Relaxed structures from a DFT study of BuSH adsorbed on Si(100)-(2×1), with one OH and one H on each dimer, and every OH on the same side of the row

They can include metastable forms and reference structures, such as a clean host or a free molecule. Learned potentials proposed many of the starting structures, and made any amorphous part.

A slab (C4H34O4SSi56), relaxed in r2SCAN+rVV10 with the first 32 atoms held:
99
Lattice="10.8715 0 0 0 10.8715 0 0 0 32" pbc="T T F"
H 0.806 0.806 5.006
H 6.239 0.804 5
H 1.912 1.912 5.006
H 7.35 1.914 5
H 3.524 3.524 5.006
H 8.957 3.522 5
H 4.63 4.63 5.006
H 10.068 4.632 5
H 0.804 6.239 5
H 6.242 6.242 5.006
H 7.348 7.348 5.006
H 1.914 7.35 5
H 3.522 8.957 5
H 8.959 8.959 5.006
H 4.632 10.068 5
H 10.066 10.066 5.006
Si 0 0 5.928
Si 5.436 0 5.928
Si 2.718 2.718 5.928
Si 8.154 2.718 5.928
Si 0 5.436 5.928
Si 5.436 5.436 5.928
Si 2.718 8.154 5.928
Si 8.154 8.154 5.928
Si 4.077 1.359 7.287
Si 9.513 1.359 7.287
Si 1.359 4.077 7.287
Si 6.795 4.077 7.287
Si 4.077 6.795 7.287
Si 9.513 6.795 7.287
Si 1.359 9.513 7.287
Si 6.795 9.513 7.287
Si 8.135 0.025 8.643
Si 5.463 2.706 8.644
Si 10.847 2.737 8.644
Si 8.166 5.408 8.645
Si 2.697 5.463 8.643
Si 0.03 8.137 8.643
Si 5.41 8.175 8.644
Si 2.734 10.842 8.643
Si 1.347 1.344 9.921
Si 4.087 4.095 9.923
Si 6.774 6.781 9.924
Si 9.527 9.524 9.92
Si 6.805 1.37 10.077
Si 9.503 4.067 10.079
Si 1.368 6.803 10.081
Si 4.071 9.506 10.082
Si 2.745 2.692 11.195
Si 8.181 8.123 11.194
Si 10.864 0.005 11.282
Si 5.418 5.448 11.293
Si 5.441 0.004 11.449
Si 0.005 5.427 11.448
Si 8.156 2.713 11.506
Si 2.728 8.146 11.506
Si 1.443 3.979 12.638
Si 6.883 9.423 12.632
Si 4.025 1.432 12.705
Si 9.449 6.843 12.7
Si 1.3 9.581 12.748
Si 9.576 1.293 12.801
Si 6.719 4.145 12.751
Si 4.128 6.731 12.826
Si 2.238 0.522 13.925
Si 7.661 5.944 13.94
Si 5.984 7.692 13.942
Si 10.367 8.628 13.922
Si 8.624 10.309 13.934
Si 0.537 2.247 13.955
Si 4.916 3.222 13.954
Si 3.146 4.888 13.971
H 2.665 0.195 15.316
H 5.276 2.822 15.349
H 8.044 5.601 15.343
H 10.69 8.21 15.32
O 2.419 5.09 15.444
O 0.175 2.758 15.492
O 5.679 8.273 15.48
O 7.962 10.524 15.457
H 6.272 8.994 15.735
H 0.733 3.488 15.796
H 2.44 8.556 15.971
H 2.797 5.689 16.129
H 8.546 10.848 16.151
H 0.536 10.256 16.315
H 4.582 7.323 16.994
C 2.61 8.647 17.046
H 3.301 9.475 17.212
C 0.66 10.21 17.403
H 0.609 8.058 17.569
H 1.339 0.158 17.659
S 3.423 7.125 17.655
H 9.771 0.533 17.829
C 1.302 8.879 17.784
H 9.472 9.647 17.787
C 10.185 10.424 18.079
H 1.483 8.86 18.864
H 10.276 10.385 19.167

A slab (C4H34O4SSi56), relaxed in r2SCAN+rVV10 with the first 32 atoms held:
99
Lattice="10.8715 0 0 0 10.8715 0 0 0 32" pbc="T T F"
H 0.806 0.806 5.006
H 6.239 0.804 5
H 1.912 1.912 5.006
H 7.35 1.914 5
H 3.524 3.524 5.006
H 8.957 3.522 5
H 4.63 4.63 5.006
H 10.068 4.632 5
H 0.804 6.239 5
H 6.242 6.242 5.006
H 7.348 7.348 5.006
H 1.914 7.35 5
H 3.522 8.957 5
H 8.959 8.959 5.006
H 4.632 10.068 5
H 10.066 10.066 5.006
Si 0 0 5.928
Si 5.436 0 5.928
Si 2.718 2.718 5.928
Si 8.154 2.718 5.928
Si 0 5.436 5.928
Si 5.436 5.436 5.928
Si 2.718 8.154 5.928
Si 8.154 8.154 5.928
Si 4.077 1.359 7.287
Si 9.513 1.359 7.287
Si 1.359 4.077 7.287
Si 6.795 4.077 7.287
Si 4.077 6.795 7.287
Si 9.513 6.795 7.287
Si 1.359 9.513 7.287
Si 6.795 9.513 7.287
Si 8.129 0.022 8.644
Si 5.452 2.69 8.644
Si 10.851 2.743 8.644
Si 8.18 5.421 8.644
Si 2.693 5.457 8.644
Si 0.015 8.128 8.645
Si 5.415 8.178 8.643
Si 2.746 10.854 8.643
Si 1.369 1.369 9.92
Si 4.067 4.067 9.921
Si 6.804 6.806 9.924
Si 9.496 9.501 9.925
Si 6.79 1.354 10.081
Si 9.52 4.086 10.079
Si 1.351 6.788 10.08
Si 4.084 9.518 10.08
Si 5.462 5.409 11.208
Si 0.025 10.844 11.204
Si 2.711 2.725 11.271
Si 8.14 8.161 11.282
Si 8.158 2.72 11.457
Si 0.002 5.434 11.501
Si 2.724 8.147 11.455
Si 5.446 10.864 11.497
Si 9.596 1.269 12.649
Si 4.017 1.429 12.734
Si 6.741 4.145 12.72
Si 4.163 6.702 12.654
Si 9.44 6.864 12.748
Si 1.295 9.565 12.71
Si 1.421 4.011 12.788
Si 6.849 9.443 12.804
Si 2.213 0.492 13.915
Si 0.468 2.17 13.938
Si 4.946 3.23 13.933
Si 10.376 8.663 13.944
Si 8.687 10.401 13.945
Si 3.248 4.961 13.95
Si 7.641 5.939 13.954
Si 5.882 7.612 13.972
H 2.56 0.099 15.313
H 5.341 2.876 15.331
H 10.758 8.313 15.346
H 8.004 5.548 15.35
O 8.309 0.069 15.474
O 10.7 2.413 15.462
O 2.862 5.463 15.488
O 5.212 7.847 15.468
H 8.889 0.766 15.804
H 3.427 6.174 15.818
H 0.39 2.848 16.113
H 5.559 8.556 16.052
H 5.892 0.261 16.22
H 3.924 1.632 16.755
H 2.142 3.364 17.083
H 3.494 10.044 17.078
S 5.876 10.362 17.32
H 1.636 0.879 17.412
C 3.732 1.218 17.752
C 4.124 10.622 17.757
C 2.267 1.444 18.106
C 1.899 2.922 18.056
H 0.839 3.084 18.267
H 4.377 1.772 18.441
H 2.465 3.496 18.794
H 4.017 10.19 18.755
H 2.06 1.044 19.104

A slab (C4H34O4SSi56), relaxed in r2SCAN+rVV10 with the first 32 atoms held:
99
Lattice="10.8715 0 0 0 10.8715 0 0 0 32" pbc="T T F"
H 0.806 0.806 5.006
H 6.239 0.804 5
H 1.912 1.912 5.006
H 7.35 1.914 5
H 3.524 3.524 5.006
H 8.957 3.522 5
H 4.63 4.63 5.006
H 10.068 4.632 5
H 0.804 6.239 5
H 6.242 6.242 5.006
H 7.348 7.348 5.006
H 1.914 7.35 5
H 3.522 8.957 5
H 8.959 8.959 5.006
H 4.632 10.068 5
H 10.066 10.066 5.006
Si 0 0 5.928
Si 5.436 0 5.928
Si 2.718 2.718 5.928
Si 8.154 2.718 5.928
Si 0 5.436 5.928
Si 5.436 5.436 5.928
Si 2.718 8.154 5.928
Si 8.154 8.154 5.928
Si 4.077 1.359 7.287
Si 9.513 1.359 7.287
Si 1.359 4.077 7.287
Si 6.795 4.077 7.287
Si 4.077 6.795 7.287
Si 9.513 6.795 7.287
Si 1.359 9.513 7.287
Si 6.795 9.513 7.287
Si 8.127 0.023 8.642
Si 5.449 2.693 8.646
Si 10.853 2.743 8.645
Si 8.184 5.419 8.643
Si 2.694 5.454 8.645
Si 0.017 8.124 8.643
Si 5.414 8.18 8.642
Si 2.744 10.859 8.645
Si 1.37 1.374 9.928
Si 4.059 4.064 9.932
Si 6.806 6.807 9.915
Si 9.499 9.501 9.914
Si 6.788 1.357 10.079
Si 9.524 4.085 10.082
Si 1.351 6.782 10.081
Si 4.082 9.522 10.077
Si 5.466 5.412 11.201
Si 0.019 10.844 11.198
Si 2.703 2.727 11.298
Si 8.148 8.159 11.268
Si 2.719 8.151 11.447
Si 5.439 0 11.495
Si 8.162 2.717 11.455
Si 0.009 5.426 11.511
Si 9.598 1.266 12.647
Si 4.165 6.71 12.64
Si 6.743 4.144 12.711
Si 9.443 6.866 12.741
Si 1.29 9.566 12.7
Si 4.01 1.423 12.757
Si 1.411 4.005 12.831
Si 6.86 9.453 12.776
Si 2.202 0.474 13.931
Si 4.955 3.233 13.934
Si 3.268 4.971 13.943
Si 7.644 5.939 13.943
Si 5.902 7.624 13.931
Si 10.373 8.665 13.938
Si 8.682 10.402 13.948
Si 0.45 2.147 13.979
H 2.532 0.032 15.315
H 5.365 2.911 15.334
H 7.993 5.563 15.347
H 10.761 8.308 15.337
O 5.247 7.912 15.444
O 8.288 0.049 15.477
O 10.634 2.32 15.476
O 2.953 5.534 15.487
H 3.498 6.289 15.746
H 8.865 0.754 15.801
H 5.024 0.476 15.969
H 5.699 8.547 16.009
H 0.269 2.737 16.207
H 3.224 2.348 16.375
H 1.654 4.745 16.847
C 4.958 0.244 17.036
H 4.231 10.308 17.155
C 3.187 2.034 17.425
H 5.94 10.755 17.352
H 2.421 1.254 17.486
H 5.304 2.252 17.734
C 4.544 1.471 17.841
S 1.171 3.963 17.835
C 2.776 3.215 18.287
H 3.524 4.008 18.253
H 4.515 1.216 18.906
H 2.668 2.911 19.33

A slab (C4H34O4SSi56), relaxed in r2SCAN+rVV10 with the first 32 atoms held:
99
Lattice="10.8715 0 0 0 10.8715 0 0 0 32" pbc="T T F"
H 0.806 0.806 5.006
H 6.239 0.804 5
H 1.912 1.912 5.006
H 7.35 1.914 5
H 3.524 3.524 5.006
H 8.957 3.522 5
H 4.63 4.63 5.006
H 10.068 4.632 5
H 0.804 6.239 5
H 6.242 6.242 5.006
H 7.348 7.348 5.006
H 1.914 7.35 5
H 3.522 8.957 5
H 8.959 8.959 5.006
H 4.632 10.068 5
H 10.066 10.066 5.006
Si 0 0 5.928
Si 5.436 0 5.928
Si 2.718 2.718 5.928
Si 8.154 2.718 5.928
Si 0 5.436 5.928
Si 5.436 5.436 5.928
Si 2.718 8.154 5.928
Si 8.154 8.154 5.928
Si 4.077 1.359 7.287
Si 9.513 1.359 7.287
Si 1.359 4.077 7.287
Si 6.795 4.077 7.287
Si 4.077 6.795 7.287
Si 9.513 6.795 7.287
Si 1.359 9.513 7.287
Si 6.795 9.513 7.287
Si 8.133 0.024 8.643
Si 5.461 2.703 8.643
Si 10.848 2.74 8.643
Si 8.17 5.41 8.645
Si 2.696 5.461 8.644
Si 0.027 8.137 8.644
Si 5.412 8.175 8.643
Si 2.735 10.844 8.644
Si 1.347 1.349 9.92
Si 4.084 4.087 9.923
Si 6.782 6.785 9.924
Si 9.521 9.522 9.921
Si 6.8 1.366 10.077
Si 9.51 4.074 10.078
Si 1.366 6.802 10.081
Si 4.07 9.502 10.08
Si 2.737 2.693 11.21
Si 8.178 8.129 11.212
Si 10.866 0.003 11.27
Si 5.423 5.444 11.275
Si 8.161 2.714 11.489
Si 0.006 5.434 11.461
Si 2.724 8.145 11.503
Si 5.438 10.867 11.453
Si 4.012 1.412 12.71
Si 1.442 3.986 12.663
Si 6.732 4.146 12.731
Si 9.456 6.859 12.721
Si 6.875 9.424 12.657
Si 1.292 9.583 12.742
Si 9.575 1.293 12.777
Si 4.13 6.717 12.8
Si 2.22 0.51 13.943
Si 0.523 2.242 13.949
Si 4.938 3.203 13.918
Si 7.656 5.948 13.932
Si 5.957 7.681 13.946
Si 10.366 8.655 13.944
Si 8.619 10.333 13.938
Si 3.181 4.874 13.97
H 2.601 0.153 15.344
H 5.317 2.786 15.302
H 8.038 5.596 15.336
H 10.716 8.282 15.349
O 0.115 2.749 15.48
O 2.552 5.09 15.489
O 5.575 8.185 15.484
O 7.973 10.611 15.454
H 0.681 3.455 15.819
H 6.135 8.894 15.823
H 8.497 0.253 16.077
H 3.19 5.374 16.179
H 5.773 5.8 16.511
H 7.1 3.832 16.806
H 8.932 2.068 17.036
H 4.675 3.314 17.298
H 6.468 1.507 17.353
S 4.948 5.698 17.567
C 6.758 3.586 17.818
C 5.287 3.944 17.946
C 8.509 1.777 18.003
C 7.023 2.107 18.082
H 8.693 0.713 18.17
H 7.346 4.205 18.503
H 9.075 2.321 18.762
H 4.937 3.804 18.971
H 6.635 1.834 19.069
